Relaxed surfaces of Nd2SbO (P4/nmm)

Miller indices refer to the conventional cell with roughly a = 4.6 Å, c = 9.1 Å. A slab's termination, or an adsorbate's site, needn't be the most stable one. Unless it was free, the lattice is the bulk crystal's, which may come from another functional.

A (001) slab (8 Nd, 4 O and 4 Sb atoms), relaxed in r2SCAN:
16
Lattice="4.6211 0 0 0 4.6211 0 0 0 30.9201" pbc="T T F"
Nd 1.155 1.155 7.906
Sb 3.466 3.466 8.113
O 1.155 1.155 10.139
Nd 3.466 1.155 10.955
Nd 1.155 3.466 10.955
O 3.466 3.466 11.645
Sb 1.155 1.155 13.587
Nd 3.466 3.466 14.09
Nd 1.155 1.155 16.83
Sb 3.466 3.466 17.333
O 1.155 1.155 19.275
Nd 3.466 1.155 19.965
Nd 1.155 3.466 19.965
O 3.466 3.466 20.781
Sb 1.155 1.155 22.807
Nd 3.466 3.466 23.014

A (110) slab (16 Nd, 8 O and 8 Sb atoms), relaxed in r2SCAN:
32
Lattice="6.5352 0 0 0 9.108 0 0 0 28.5904" pbc="T T F"
Nd 1.634 0 8.065
Sb 0.04 2.677 9.312
Sb 3.227 6.431 9.312
O 3.173 0.913 9.389
O 0.094 8.195 9.389
Nd 3.278 3.22 9.736
Nd 6.525 5.888 9.736
Nd 4.901 0 10.671
Nd 1.634 0 11.154
O 6.452 0.704 12.587
O 3.351 8.404 12.587
Nd 6.49 3.123 12.65
Nd 3.313 5.985 12.65
Sb 3.214 2.706 12.761
Sb 0.054 6.402 12.761
Nd 4.901 0 14.204
Nd 1.634 0 14.386
Sb 6.482 2.706 15.829
Sb 3.321 6.402 15.829
Nd 3.222 3.123 15.94
Nd 0.045 5.985 15.94
O 3.185 0.704 16.003
O 0.083 8.404 16.003
Nd 4.901 0 17.436
Nd 1.634 0 17.919
Nd 0.01 3.22 18.854
Nd 3.257 5.888 18.854
O 6.441 0.913 19.202
O 3.362 8.195 19.202
Sb 3.308 2.677 19.279
Sb 6.495 6.431 19.279
Nd 4.901 0 20.525
